Relaxed structures: amorphous SiO2/HfO2 with an oxide layer of 50% Ba and 50% Zr

Each slab has the added oxide between SiO2 below and HfO2 above. Learned potentials melted, quenched and relaxed it. DFT then relaxed only its middle, for up to 12 steps.

A slab (Ba4Hf24O108Si24Zr4), relaxed in r2SCAN:
164
Lattice="10.5 0 0 0 10.5 0 0 0 29" pbc="T T F"
O 6.786 10.088 5.018
O 1.712 0.873 5.146
O 9.535 0.22 5.223
O 4.285 0.281 5.211
O 4.627 8.132 5.277
O 4.343 5.45 5.525
O 7.779 2.079 5.577
O 3.583 2.873 5.57
O 2.183 6.984 5.593
Si 5.308 9.598 5.629
Si 8.001 0.454 5.756
Si 3.167 1.306 5.779
O 9.868 6.897 5.902
Si 0.483 0.132 5.958
Si 3.774 6.914 5.989
O 8.024 4.979 6.169
O 0.832 9.074 6.231
Si 4.42 4.039 6.353
Si 0.841 7.464 6.381
Si 7.532 3.424 6.501
O 5.934 3.531 6.56
Si 8.569 6.41 6.792
O 7.524 7.674 7.034
O 5.565 9.463 7.226
O 7.997 10.326 7.285
O 0.487 0.898 7.405
O 3.092 1.121 7.384
O 3.866 6.94 7.634
Si 7.041 9.083 7.787
O 8.294 2.97 7.853
O 3.903 4.361 7.867
O 1.005 6.893 7.905
Si 1.804 0.98 8.35
O 9.058 6.115 8.302
Si 3.947 5.738 8.74
Si 10.331 6.784 9.049
O 1.756 2.393 9.155
O 5.403 5.948 9.432
O 7.031 9.027 9.371
O 1.877 10.255 9.409
Si 7.932 2.751 9.451
O 7.59 1.177 9.602
O 9.784 8.205 9.647
O 6.7 3.739 9.847
O 2.871 5.733 9.902
O 0.37 5.973 10.32
Si 7.213 10.303 10.34
Si 6.236 5.149 10.55
Si 2.189 2.594 10.695
O 9.008 2.998 10.683
O 3.773 2.68 10.948
O 5.803 0.131 11.03
Si 1.761 5.536 11.053
O 7.497 6.041 11.06
Si 1.812 10.261 11.05
Si 9.656 8.681 11.194
O 1.502 3.918 11.329
O 8.438 9.811 11.345
O 1.584 1.308 11.471
O 0.576 9.353 11.569
O 3.235 9.705 11.583
O 5.36 4.853 11.875
O 9.35 7.454 12.23
Si 4.701 10.098 12.158
Si 8.668 3.142 12.286
Zr 4.989 2.912 12.499
O 2.126 6.135 12.469
Si 8.27 6.209 12.487
O 7.139 2.689 12.623
O 9.029 4.707 12.717
O 5.475 8.899 12.852
O 4.662 0.952 13.081
O 9.653 2.197 13.236
O 1.175 0.386 13.827
O 7.492 6.574 13.819
Ba 4.658 6.796 13.835
Ba 7.136 0.221 13.855
Ba 1.037 4.376 14.024
O 4.006 3.571 14.085
Si 10.321 1.114 14.335
O 9.344 10.436 14.797
O 3.709 9.307 14.932
Zr 1.935 9.981 15.419
O 0.326 2.008 15.609
Ba 8.983 7.897 15.636
O 1.169 8.212 15.907
Zr 3.84 3.274 16.087
O 2.332 4.58 16.147
O 6.025 1.256 16.167
O 2.997 1.26 16.265
O 6.329 8.799 16.323
Zr 4.833 10.102 16.381
O 5.389 4.226 16.801
O 0.908 10.281 17.385
Hf 1.159 1.782 17.469
O 3.318 9.392 17.657
O 0.102 3.501 17.768
O 0.193 6.562 17.791
O 7.916 3.245 17.926
O 7.993 6.685 17.934
Hf 1.474 8.257 17.948
O 8.183 10.123 17.943
Hf 6.972 1.42 17.99
O 2.755 6.634 18.018
O 5.522 6.735 18.036
O 2.699 3.112 18.053
Hf 1.487 4.985 18.184
Hf 6.604 4.981 18.241
Hf 6.663 8.402 18.396
O 5.613 10.314 18.416
O 5.492 2.325 18.881
O 10.494 1.447 19.231
Hf 9.346 3.27 19.422
O 10.471 8.519 19.359
Hf 4.102 6.644 19.511
Hf 9.377 6.663 19.452
Hf 9.391 10.242 19.518
Hf 3.945 3.16 19.624
Hf 3.931 9.965 19.557
O 5.199 4.865 19.669
O 0.012 4.962 19.763
O 8.008 1.395 19.938
O 7.966 4.93 19.927
O 5.221 8.362 19.879
O 3.001 1.285 19.971
O 2.684 4.915 19.955
O 2.638 8.41 19.96
O 8.003 8.391 19.984
O 3.893 3.143 21.639
O 9.144 3.139 21.635
O 3.893 6.641 21.637
O 9.142 6.637 21.636
O 3.893 10.14 21.638
O 9.142 10.137 21.636
O 1.364 3.139 21.834
O 6.615 3.138 21.833
O 1.365 6.64 21.833
O 6.614 6.638 21.831
O 1.365 10.14 21.833
O 6.614 10.138 21.831
Hf 2.477 1.39 22.122
Hf 7.727 1.388 22.118
Hf 2.478 4.891 22.122
Hf 7.728 4.888 22.118
Hf 2.479 8.39 22.121
Hf 7.727 8.389 22.118
Hf 5.142 3.139 23.223
Hf 10.39 3.138 23.222
Hf 5.141 6.638 23.222
Hf 10.39 6.638 23.221
Hf 5.141 10.138 23.223
Hf 10.391 10.137 23.222
O 1.036 1.388 23.646
O 3.844 1.392 23.596
O 6.286 1.388 23.644
O 9.093 1.391 23.593
O 1.034 4.889 23.644
O 3.844 4.895 23.598
O 6.286 4.887 23.644
O 9.094 4.89 23.594
O 1.036 8.389 23.645
O 3.844 8.391 23.597
O 6.287 8.388 23.642
O 9.093 8.389 23.593

A slab (Ba4Hf24O108Si24Zr4), relaxed in r2SCAN:
164
Lattice="10.5 0 0 0 10.5 0 0 0 29" pbc="T T F"
O 10.209 9.089 5.135
O 7.659 10.104 5.125
O 9.969 1.146 5.222
O 5.818 1.536 5.24
O 5.078 9.391 5.2
O 4.571 6.675 5.316
O 2.568 8.235 5.335
O 1.618 2.688 5.485
Si 6.171 0 5.701
O 4.926 4.071 5.687
O 2.42 5.132 5.726
Si 9.177 10.267 5.655
Si 4.148 8.184 5.789
Si 1.2 8.951 5.849
O 7.561 3.459 5.875
O 1.77 10.483 5.861
Si 0.911 1.338 5.991
Si 6.017 2.934 6.079
Si 4.015 5.354 6.104
Si 1.333 4.062 6.32
O 10.188 4.301 6.327
Si 8.727 3.839 6.964
O 0.701 8.116 7.153
O 6.209 0.022 7.331
O 9.097 10.41 7.295
O 4.386 8.223 7.412
O 0.667 1.459 7.591
O 5.759 2.565 7.65
O 4.184 5.686 7.713
O 1.819 3.884 7.841
O 8.077 5.046 7.825
O 8.884 2.545 7.937
Si 9.695 1.157 8.181
Si 5.887 1.155 8.441
Si 4.749 7.035 8.472
O 6.361 6.863 8.682
Si 0.97 7.788 8.688
O 1.127 6.19 8.815
Si 7.283 5.609 9.127
Si 1.665 4.724 9.195
O 4.575 0.884 9.255
O 2.206 8.609 9.309
O 7.155 1.15 9.547
O 10.23 8.266 9.667
O 9.773 0.898 9.759
O 3.037 4.806 10.048
O 4.313 7.323 9.96
O 6.354 4.633 10.097
O 8.499 6.083 10.067
O 0.665 3.904 10.194
Si 8.332 0.723 10.538
Ba 2.518 1.097 10.462
Si 3.1 8.173 10.621
O 8.247 9.631 10.868
Si 9.646 8.765 11.111
O 3.604 9.458 11.322
Si 3.053 5.484 11.542
O 2.399 6.977 11.502
Si 6.009 4.728 11.71
Si 8.651 6.078 11.669
Si 0.537 4.081 11.825
O 8.368 1.499 11.95
O 4.581 5.467 12.043
O 0.182 9.641 11.969
O 9.839 5.094 12.092
O 9.097 7.566 12.072
O 7.226 5.642 12.32
O 5.888 3.305 12.447
O 1.99 4.571 12.394
O 3.972 1.501 12.538
O 0.23 2.626 12.457
Ba 5.685 9.876 12.51
Si 9.316 2.093 13.171
Si 4.883 2.434 13.431
O 2.475 9.108 13.614
O 8.572 3.31 13.852
Zr 0.701 9.855 13.983
O 9.819 0.942 14.195
O 5.828 1.437 14.433
O 4.186 3.32 14.626
O 0.07 5.336 14.781
O 5.272 8.47 14.775
O 10.345 8.534 15.078
O 7.337 6.316 15.257
Zr 3.354 8.903 15.343
Zr 8.598 4.677 15.362
Ba 1.605 3.243 15.803
O 2.59 7.145 15.811
O 2.058 10.441 15.79
Zr 0.511 6.784 15.959
Hf 5.374 2.467 16.138
O 6.911 3.701 16.242
Hf 5.879 7.136 16.154
O 9.476 3.463 16.633
Ba 8.406 10.465 16.648
O 9.43 6.256 17.009
O 3.975 1.525 17.203
O 4.675 5.948 17.271
O 4.12 8.793 17.412
O 6.738 8.329 17.517
O 1.508 5.612 17.585
O 6.517 1.693 17.699
O 1.294 1.71 17.775
O 1.605 8.671 17.836
Hf 2.554 0.172 17.907
Hf 2.994 7.051 18.028
Hf 7.997 3.224 18.099
O 7.216 5.339 18.195
O 9.296 8.915 18.281
Hf 8.248 7.118 18.435
O 9.018 1.474 18.547
O 4.487 3.592 18.95
Hf 5.299 1.743 19.343
O 9.568 3.85 19.293
Hf 5.519 5.254 19.282
Hf 5.46 8.891 19.322
O 4.062 0.043 19.376
Hf 0.202 2.02 19.393
Hf 0.472 5.246 19.367
Hf 0.353 8.635 19.419
O 4.342 7.048 19.523
O 1.243 0.044 19.729
O 9.703 6.859 19.737
O 6.817 3.38 19.846
O 1.709 7.014 19.799
O 6.611 10.468 19.817
O 1.538 3.594 19.872
O 6.826 7.242 19.894
O 0.355 1.787 21.481
O 5.606 1.789 21.485
O 0.36 5.29 21.484
O 5.609 5.288 21.485
O 0.358 8.792 21.484
O 5.609 8.79 21.486
O 2.884 1.789 21.683
O 8.134 1.788 21.681
O 2.887 5.287 21.682
O 8.137 5.288 21.679
O 2.887 8.789 21.682
O 8.135 8.789 21.688
Hf 1.773 0.037 21.967
Hf 7.023 0.038 21.971
Hf 1.773 3.538 21.968
Hf 7.022 3.538 21.968
Hf 1.775 7.038 21.968
Hf 7.024 7.038 21.97
Hf 4.358 1.788 23.073
Hf 9.61 1.787 23.069
Hf 4.361 5.287 23.072
Hf 9.609 5.287 23.069
Hf 4.36 8.788 23.071
Hf 9.613 8.787 23.072
O 0.408 0.039 23.441
O 5.657 0.04 23.443
O 0.405 3.538 23.439
O 5.656 3.537 23.442
O 0.407 7.039 23.44
O 5.657 7.036 23.442
O 3.215 0.039 23.494
O 8.467 0.04 23.497
O 3.214 3.539 23.497
O 8.465 3.538 23.492
O 3.217 7.039 23.494
O 8.466 7.035 23.496

A slab (Ba4Hf24O108Si24Zr4), relaxed in r2SCAN:
164
Lattice="10.5 0 0 0 10.5 0 0 0 30" pbc="T T F"
O 7.376 3.233 5.21
O 6.539 0.26 5.618
Si 7.037 1.801 5.995
O 9.09 5.178 6.11
O 6.461 5.6 6.164
Si 7.638 4.477 6.251
O 8.537 1.467 6.523
O 4.227 7.091 6.624
O 10.352 9.984 6.58
O 5.668 2.308 6.735
O 6.605 8.215 6.683
O 0.634 2.072 6.803
O 10.481 7.232 6.838
Si 6.073 9.755 6.835
Si 5.798 6.813 6.993
O 4.453 9.65 6.972
Si 9.944 0.983 7.11
O 2.06 8.692 7.105
O 3.15 3.108 7.2
O 0.946 4.693 7.212
Si 10.15 5.696 7.236
Si 3.575 8.362 7.442
Si 0.469 8.68 7.356
Si 1.544 3.213 7.541
O 7.687 3.846 7.749
Si 4.573 2.698 7.861
O 6.627 10.364 8.251
O 5.784 6.479 8.601
O 9.738 0.863 8.71
O 9.519 5.755 8.729
O 4.537 1.378 8.817
O 5.279 3.87 8.776
O 0.088 8.867 8.938
O 3.736 7.984 9.031
O 1.504 2.949 9.129
Si 6.876 3.673 9.134
Si 5.978 0.838 9.382
O 6.972 2.115 9.62
Si 5.089 7.348 9.764
Si 9.954 10.155 9.791
Si 9.3 4.938 10.11
O 7.648 4.667 10.217
O 6.293 8.346 10.178
O 9.789 3.379 10.279
Si 0.64 2.496 10.447
O 8.563 9.753 10.547
O 5.513 0.201 10.753
O 0.364 0.79 10.782
O 10.281 5.81 11.051
O 4.642 6.506 11.091
Si 7.522 8.631 11.237
O 0.22 8.639 11.608
O 2.127 6.937 11.683
O 1.439 2.997 11.763
Si 0.506 7.037 11.839
O 8.172 7.31 11.765
O 4.079 8.788 12.087
Si 5.229 9.939 12.138
Si 3.636 7.202 12.218
O 6.713 9.358 12.517
Zr 0.203 10.202 12.902
O 4.691 0.602 13.111
O 9.187 0.931 13.337
O 0.116 6.638 13.35
Si 1.622 3.333 13.355
Ba 7.04 5.749 13.36
O 2.024 0.122 13.486
O 3.876 6.63 13.702
O 2.931 2.486 13.864
O 1.894 4.78 13.934
Si 3.362 0.919 13.973
O 0.29 2.769 14.11
O 8.051 3.359 14.142
Si 9.206 2.267 14.323
O 10.259 8.968 14.406
Si 10.02 7.349 14.655
O 8.51 7.037 15.003
Zr 2.542 6.169 15.311
O 3.715 0.655 15.503
O 5.508 8.538 15.483
Ba 7.825 9.557 15.556
O 0.586 6.914 15.825
O 9.196 1.732 15.857
O 2.879 7.903 16.339
Ba 1.34 1.975 16.568
Zr 4.382 9.505 16.604
Ba 6.989 2.595 16.72
O 2.827 5.043 16.894
O 6.059 0.172 17.202
Zr 1.085 8.479 17.316
O 10.027 9.707 17.291
O 2.361 10.121 17.429
O 0.729 6.725 18.652
O 8.01 1.253 18.853
O 4.627 3.938 18.927
O 7.96 3.978 18.891
O 0.929 4.067 18.926
O 4.63 6.436 18.895
O 4.483 9.161 18.876
O 0.956 1.243 18.981
O 4.366 1.198 19.039
Hf 2.909 5.183 18.97
O 7.972 6.461 18.983
O 7.907 9.24 19.029
Hf 6.229 0.043 19.221
Hf 9.652 10.464 19.228
Hf 9.712 5.323 19.31
O 1.006 9.202 19.288
Hf 2.706 0.049 19.422
Hf 6.266 5.321 19.442
O 2.694 6.685 20.434
Hf 4.445 2.611 20.504
Hf 8.004 2.597 20.471
Hf 0.956 2.663 20.481
Hf 4.486 7.853 20.456
Hf 7.959 7.899 20.514
Hf 0.979 7.737 20.592
O 6.253 1.528 20.667
O 9.71 1.502 20.723
O 2.77 4.032 20.809
O 9.744 6.669 20.797
O 2.659 1.524 20.855
O 9.706 4.042 20.917
O 6.227 6.73 20.851
O 6.167 9.241 20.927
O 9.647 9.235 20.946
O 6.253 4.028 20.98
O 2.83 9.197 20.995
O 0.977 2.856 22.63
O 4.471 2.856 22.629
O 7.974 2.861 22.624
O 0.972 8.107 22.627
O 4.48 8.108 22.625
O 7.97 8.109 22.627
O 0.973 0.132 22.827
O 4.476 0.132 22.82
O 7.974 0.137 22.811
O 0.976 5.381 22.822
O 4.474 5.384 22.818
O 7.973 5.384 22.82
Hf 2.725 4.267 23.114
Hf 6.223 4.268 23.109
Hf 9.724 4.27 23.11
Hf 2.723 9.519 23.11
Hf 6.226 9.516 23.109
Hf 9.721 9.519 23.11
Hf 0.974 1.605 24.214
Hf 4.476 1.601 24.211
Hf 7.974 1.603 24.206
Hf 0.974 6.853 24.21
Hf 4.475 6.853 24.209
Hf 7.973 6.853 24.211
O 2.726 0.454 24.637
O 6.228 0.452 24.634
O 9.719 0.455 24.637
O 2.723 2.895 24.588
O 6.222 2.894 24.58
O 9.722 2.897 24.581
O 2.726 5.705 24.637
O 6.223 5.703 24.637
O 9.724 5.705 24.636
O 2.724 8.146 24.578
O 6.223 8.145 24.585
O 9.719 8.146 24.582

A slab (Ba4Hf24O108Si24Zr4), relaxed in r2SCAN:
164
Lattice="10.5 0 0 0 10.5 0 0 0 29" pbc="T T F"
O 6.931 1.698 5.036
O 6.355 4.455 5.266
O 7.755 9.486 5.26
O 8.863 3.273 5.385
O 6.727 7.056 5.535
O 9.401 7.14 5.623
Si 7.271 3.165 5.68
Si 6.895 0.259 5.838
O 5.298 10.439 5.84
O 0.881 2.665 5.873
Si 8.002 7.991 5.922
O 4.234 6.1 5.95
Si 5.842 5.8 6.081
O 1.516 6.285 6.089
O 3.029 1.208 6.458
Si 10.006 3.238 6.522
O 3.01 3.944 6.48
Si 10.464 6.344 6.629
Si 2.876 5.554 6.674
Si 2.219 2.569 6.792
Si 4.367 0.51 7.043
O 10.113 4.796 6.968
O 7.133 3.147 7.293
O 7.339 0.576 7.396
O 8.03 8.326 7.506
O 6.109 5.636 7.668
O 9.803 2.257 7.841
O 5.075 1.674 7.946
O 4.183 9.731 8.005
O 10.271 7.116 8.053
Si 6.678 1.872 8.163
O 2.779 5.827 8.273
O 1.797 2.549 8.372
Si 8.895 7.682 8.711
O 5.696 7.757 8.783
Si 6.4 6.358 9.04
Si 0.365 2.12 9.053
O 7.99 6.513 9.339
Si 5.055 9.13 9.258
O 0.556 0.602 9.522
O 6.978 1.987 9.75
Si 2.119 5.445 9.753
O 6.247 10.078 9.788
O 0.459 5.253 9.88
O 9.266 8.742 9.877
O 5.873 5.463 10.256
O 10.334 2.896 10.392
O 2.816 4.162 10.47
O 2.485 6.724 10.639
O 4.27 8.723 10.582
Si 6.155 0.918 10.705
O 1.838 9.247 10.742
O 4.592 1.266 10.844
Si 9.933 4.402 10.861
Si 1.122 0.157 10.967
O 8.277 4.393 11.013
Si 2.918 8.151 11.182
Si 6.675 4.712 11.453
Si 9.535 8.801 11.474
Zr 3.657 2.8 11.644
O 1.95 1.294 11.744
O 5.683 3.523 11.924
O 10.438 7.489 11.859
O 10.326 10.192 11.897
O 6.817 0.718 12.174
O 10.391 4.863 12.4
O 8.226 8.686 12.354
O 6.817 5.765 12.697
O 3.175 7.99 12.758
Si 10.39 6.398 13.037
O 5.841 8.966 13.407
O 3.173 2.849 13.587
Zr 7.199 7.495 13.588
Si 6.311 10.488 13.551
O 1.279 6.569 13.89
O 9.143 6.532 14.047
Si 2.491 7.695 14.171
O 5.136 0.856 14.266
Ba 1.248 0.965 14.273
O 7.576 0.015 14.651
Ba 7.973 4.161 14.769
O 1.917 9.053 14.801
O 5.209 4.44 14.865
Zr 4.53 2.617 15.094
O 3.452 6.89 15.243
O 6.638 7.144 15.492
Ba 1.601 4.908 15.842
O 10.088 3.096 16.101
Zr 5.229 5.919 16.203
O 6.408 2.263 16.277
O 3.034 2.695 16.364
Hf 7.167 0.44 16.523
O 6.739 4.799 17.062
Ba 3.041 8.791 17.148
O 5.653 10.027 17.419
O 3.936 4.948 17.693
O 8.307 9.63 17.821
O 8.254 1.651 17.92
O 0.805 9.735 17.947
Hf 10.134 2.832 18.035
O 1.028 7.011 17.962
O 5.069 7.217 17.952
O 1.383 1.758 18.166
Hf 6.73 3.191 18.25
O 8.258 7.135 18.211
O 4.853 2.249 18.422
O 1.046 4.28 18.389
Hf 6.629 8.391 18.428
Hf 2.973 3.119 18.472
Hf 10.023 8.305 18.481
O 8.712 4.082 18.834
O 3.22 9.995 19.388
Hf 4.615 5.845 19.54
Hf 1.329 0.338 19.587
Hf 1.441 5.893 19.611
Hf 8.342 0.439 19.695
Hf 4.838 0.615 19.651
O 6.282 4.628 19.669
Hf 8.065 5.754 19.67
O 6.525 9.802 19.862
O 10.002 1.727 19.994
O 3.059 4.555 19.968
O 9.931 9.592 20.035
O 3.011 1.839 20.143
O 6.73 1.843 20.079
O 10.029 6.787 20.073
O 3.016 7.109 20.053
O 6.479 7.125 20.102
O 8.277 0.654 21.749
O 1.273 5.909 21.75
O 4.779 5.911 21.747
O 8.282 5.904 21.748
O 1.278 0.66 21.752
O 4.781 0.661 21.751
O 1.279 3.185 21.94
O 4.778 3.187 21.938
O 8.278 3.18 21.944
O 1.279 8.435 21.941
O 4.778 8.437 21.939
O 8.28 8.432 21.941
Hf 3.028 2.07 22.233
Hf 6.527 2.067 22.234
Hf 10.029 2.067 22.233
Hf 3.027 7.321 22.23
Hf 6.528 7.318 22.228
Hf 10.028 7.315 22.234
Hf 1.278 4.653 23.332
Hf 4.779 4.654 23.329
Hf 8.279 4.652 23.332
Hf 1.279 9.902 23.333
Hf 4.779 9.903 23.332
Hf 8.279 9.901 23.332
O 3.029 0.695 23.703
O 6.529 0.694 23.708
O 10.026 0.692 23.704
O 3.027 5.945 23.7
O 6.528 5.946 23.7
O 10.026 5.943 23.709
O 3.029 3.504 23.758
O 6.525 3.504 23.758
O 10.03 3.502 23.758
O 3.03 8.753 23.76
O 6.527 8.752 23.755
O 10.029 8.751 23.76

A slab (Ba4Hf24O108Si24Zr4), relaxed in r2SCAN:
164
Lattice="10.5 0 0 0 10.5 0 0 0 30" pbc="T T F"
O 0.493 5.216 5.422
O 2.573 7.153 5.61
O 10.473 7.84 5.865
O 10.097 2.412 6.026
Si 1.056 6.641 6.048
O 5.292 7.533 6.13
O 3.752 9.564 6.162
O 7.954 8.522 6.275
Si 0.107 3.94 6.414
O 7.368 5.939 6.49
Si 3.743 7.962 6.462
O 5.491 1.182 6.628
Si 6.806 7.455 6.745
Si 9.496 8.738 6.817
O 10.063 10.273 6.752
O 2.925 1.389 6.901
Si 4.159 0.345 7.054
Si 9.605 1.288 7.134
O 1.523 3.655 7.118
O 8.011 1.134 7.162
O 6.892 3.44 7.282
O 9.396 4.462 7.352
Si 7.82 4.749 7.515
Si 6.64 1.864 7.56
O 1.114 6.364 7.64
Si 2.595 2.684 7.792
O 3.295 7.754 8.027
O 3.906 3.559 8.111
O 6.683 7.696 8.357
O 9.544 8.254 8.378
O 10.08 1.79 8.628
O 5.128 5.672 8.579
O 4.412 10.347 8.591
Si 2.109 6.927 8.772
O 7.615 5.301 9.034
O 6.284 1.548 9.125
O 2.072 2.208 9.228
Si 4.027 4.717 9.232
Si 6.416 6.373 9.242
O 2.712 5.611 9.533
O 1.304 7.908 9.748
Si 5.285 0.466 9.801
Si 0.554 2.156 9.866
Si 10.15 7.799 9.882
O 0.017 3.657 10.201
O 9.985 6.229 10.423
O 6.17 9.748 10.364
O 4.615 4.057 10.568
O 6.183 6.989 10.72
O 0.414 1.129 11.048
O 4.571 1.342 11
O 9.756 8.802 11.023
Si 10.118 4.822 11.226
Si 5.612 8.442 11.285
O 4.062 8.545 11.439
Ba 8.464 0.22 11.607
Si 4.647 2.864 11.635
O 8.645 4.503 11.933
Ba 1.918 9.711 12.06
O 0.896 4.747 12.329
O 6.136 3.049 12.367
O 3.229 3.041 12.469
O 6.549 8.815 12.556
Si 7.578 3.755 12.955
Si 1.823 3.633 13.139
O 8.513 2.435 13.414
O 0.748 2.441 13.522
Si 7.018 8.84 14.097
O 7.172 4.613 14.219
O 8.545 8.443 14.191
Si 9.84 2.435 14.375
O 2.295 10.312 14.513
O 2.353 4.187 14.574
O 6.789 10.418 14.59
O 6.017 7.809 14.897
O 9.846 1.14 15.319
O 9.941 3.785 15.316
Ba 8.68 6.433 15.554
Ba 5.303 3.665 15.758
O 4.68 0.922 15.881
Si 6.202 0.412 16.036
Hf 2.842 0.082 16.242
Zr 1.24 3.804 16.233
O 6.997 1.653 16.731
Hf 5.223 7.753 16.698
O 2.193 2.142 16.897
O 1.686 5.569 16.868
O 6.226 9.496 16.892
O 6.202 5.872 16.985
O 3.522 8.695 16.99
Zr 9.885 10.486 16.96
O 8.756 8.934 17.096
O 1.147 9.58 17.121
O 0.544 3.783 18.523
O 8.511 0.461 18.557
O 0.376 0.89 18.637
O 5.744 3.617 18.602
O 8.289 3.899 18.576
O 3.002 0.325 18.721
O 8.25 7.122 18.735
O 5.8 7.703 18.668
Zr 7.433 9.131 18.693
Zr 7.037 5.489 18.848
Hf 1.698 5.61 18.846
O 0.551 7.357 18.776
O 5.99 0.374 18.939
Hf 7.173 2.063 18.873
Hf 2.04 8.872 18.9
Hf 1.974 2.13 19.055
O 3.039 4.1 19.161
O 3.13 6.988 19.175
Hf 9.714 3.838 20.199
Hf 9.669 7.266 20.243
Hf 4.544 0.315 20.259
Hf 9.826 0.416 20.277
Hf 4.647 3.675 20.285
Hf 4.718 7.56 20.335
O 8.741 9.115 20.325
O 8.63 2.123 20.424
O 3.453 9.105 20.447
O 3.451 2.034 20.507
O 5.658 5.596 20.534
O 8.584 5.506 20.55
O 0.793 9.278 20.575
O 0.717 2.185 20.743
O 5.991 2.164 20.723
O 0.67 5.54 20.669
O 5.99 9.103 20.784
O 4.806 0.374 22.38
O 10.057 0.371 22.375
O 4.806 3.878 22.382
O 10.058 3.873 22.372
O 4.805 7.374 22.382
O 10.055 7.372 22.372
O 2.086 0.371 22.579
O 7.336 0.37 22.566
O 2.087 3.869 22.576
O 7.336 3.871 22.567
O 2.086 7.372 22.577
O 7.333 7.368 22.574
Hf 0.973 2.12 22.861
Hf 6.221 2.12 22.857
Hf 0.974 5.621 22.857
Hf 6.219 5.618 22.865
Hf 0.972 9.12 22.86
Hf 6.221 9.121 22.859
Hf 3.56 0.371 23.967
Hf 8.807 0.368 23.958
Hf 3.559 3.87 23.968
Hf 8.809 3.868 23.956
Hf 3.559 7.371 23.969
Hf 8.81 7.367 23.958
O 4.856 2.124 24.334
O 10.104 2.123 24.332
O 4.856 5.621 24.343
O 10.105 5.618 24.329
O 4.858 9.123 24.338
O 10.105 9.117 24.332
O 2.413 2.121 24.393
O 7.663 2.118 24.38
O 2.413 5.621 24.388
O 7.664 5.616 24.386
O 2.415 9.121 24.392
O 7.664 9.121 24.381

A slab (Ba4Hf24O108Si24Zr4), relaxed in r2SCAN:
164
Lattice="10.5 0 0 0 10.5 0 0 0 29" pbc="T T F"
O 1.396 0.926 5.071
O 4.021 1.155 5.113
O 2.792 8.955 5.118
O 6.609 2.054 5.266
O 0.823 3.657 5.376
Si 2.76 0.124 5.531
O 9.337 1.757 5.518
O 4.731 3.863 5.641
O 4.261 6.503 5.568
Si 0.438 2.083 5.761
Si 5.057 2.26 5.799
Si 2.963 7.455 5.949
O 1.676 6.366 5.965
O 9.622 5.495 6.178
Si 7.914 2.068 6.271
Si 0.707 5.04 6.315
Si 5.08 5.308 6.366
O 6.716 5.609 6.379
Si 8.201 5.135 6.948
O 8.079 3.522 6.976
O 2.84 0.066 7.15
O 0.707 1.94 7.343
O 5.08 1.998 7.412
O 3.342 8.028 7.426
O 7.493 1.018 7.462
O 5.368 9.921 7.725
O 1.086 4.467 7.827
O 4.499 5.243 7.895
Si 3.788 9.513 7.919
Si 6.01 0.874 8.141
O 8.447 5.785 8.405
Si 0.792 3.009 8.546
O 9.954 2.88 9.45
Si 4.14 5.835 9.387
O 3.392 9.767 9.46
O 1.991 2.679 9.61
O 6.169 0.787 9.727
O 2.572 5.419 9.783
O 4.213 7.405 9.802
Si 8.531 5.769 9.974
O 1.643 7.832 9.988
O 5.247 5.253 10.405
O 10.245 6.124 10.424
Si 3.102 8.474 10.363
Si 1.41 6.324 10.48
O 8.121 7.175 10.7
O 8.037 4.572 10.806
Si 9.556 2.304 10.933
O 7.94 2.091 10.999
O 4.229 3.094 11.05
Si 2.708 2.542 11.075
Si 6.936 0.836 11.166
O 10.206 0.801 11.247
O 7.935 10.079 11.556
O 2.738 1.08 11.68
Si 4.927 4.383 11.729
Si 9.363 7.138 11.753
O 10.092 8.568 11.77
O 3.135 8.845 11.908
Si 9.481 10.078 12.04
O 9.96 3.288 12.124
O 1.61 6.219 12.085
O 1.996 3.541 12.203
O 5.781 0.91 12.255
O 6.127 4.127 12.726
O 3.888 5.178 12.758
Zr 4.116 10.454 12.761
Zr 8.141 4.035 12.892
Si 2.27 4.973 12.945
O 9.237 6.222 13.022
O 5.061 8.787 13.641
O 9.911 10.157 13.633
O 8.172 2.233 13.749
O 2.965 0.355 14.315
Ba 0.799 2.103 14.34
Ba 1.75 8.372 14.3
O 1.75 5.111 14.431
O 7.623 9.241 14.374
O 7.862 4.548 14.842
Si 6.058 9.193 14.841
Si 9.004 9.781 15.029
O 5.579 0.214 15.268
Ba 5.427 5.35 15.279
Zr 7.912 2.486 15.697
O 8.929 0.653 15.804
Ba 9.869 5.788 15.776
O 9.795 8.62 15.856
O 5.987 8.102 16.038
Zr 3.836 0.6 16.207
O 2.76 2.39 16.182
O 6.01 2.989 16.326
O 9.752 3.176 16.316
O 2.778 9.368 16.402
O 7.977 7.154 17.786
O 0.934 7.274 17.786
O 4.799 10.045 17.842
O 7.88 1.997 17.944
Hf 2.637 3.429 17.901
O 0.876 4.609 17.882
O 4.396 4.649 17.857
O 4.261 7.427 18.021
O 7.873 9.675 17.993
O 7.905 4.452 18.072
Hf 6.193 8.376 18.067
Hf 9.597 8.483 18.14
O 0.734 9.794 18.056
Hf 2.504 8.508 18.215
Hf 6.117 3.196 18.346
O 4.094 2.054 18.427
Hf 9.705 3.176 18.357
O 1.201 2.152 18.587
Hf 7.874 0.551 19.471
Hf 0.914 5.889 19.488
Hf 4.34 5.931 19.487
Hf 7.914 5.885 19.467
Hf 0.726 0.511 19.58
Hf 4.6 0.493 19.581
O 6.168 6.974 19.585
O 9.678 7.02 19.632
O 6.207 1.726 19.787
O 9.557 1.688 19.762
O 2.563 7.063 19.807
O 2.685 9.976 19.829
O 2.661 4.461 19.894
O 6.067 4.497 19.963
O 9.706 4.488 19.966
O 6.157 9.655 19.973
O 9.573 9.674 19.964
O 0.887 0.368 21.634
O 4.397 0.368 21.637
O 7.887 0.368 21.637
O 0.891 5.619 21.634
O 4.395 5.617 21.636
O 7.889 5.619 21.636
O 0.891 3.088 21.824
O 4.394 3.087 21.826
O 7.896 3.088 21.828
O 0.887 8.339 21.838
O 4.391 8.338 21.835
O 7.885 8.337 21.836
Hf 2.643 4.202 22.112
Hf 6.144 4.205 22.112
Hf 9.643 4.203 22.114
Hf 2.639 9.45 22.119
Hf 6.139 9.455 22.124
Hf 9.636 9.451 22.121
Hf 0.889 1.615 23.218
Hf 4.391 1.616 23.219
Hf 7.891 1.617 23.221
Hf 0.888 6.862 23.224
Hf 4.39 6.863 23.224
Hf 7.886 6.862 23.225
O 2.639 0.316 23.591
O 6.14 0.32 23.6
O 9.637 0.317 23.593
O 2.64 2.758 23.637
O 6.142 2.763 23.639
O 9.644 2.761 23.643
O 2.639 5.563 23.59
O 6.14 5.565 23.594
O 9.64 5.565 23.592
O 2.639 8.006 23.647
O 9.635 8.007 23.648
O 6.136 8.009 23.653
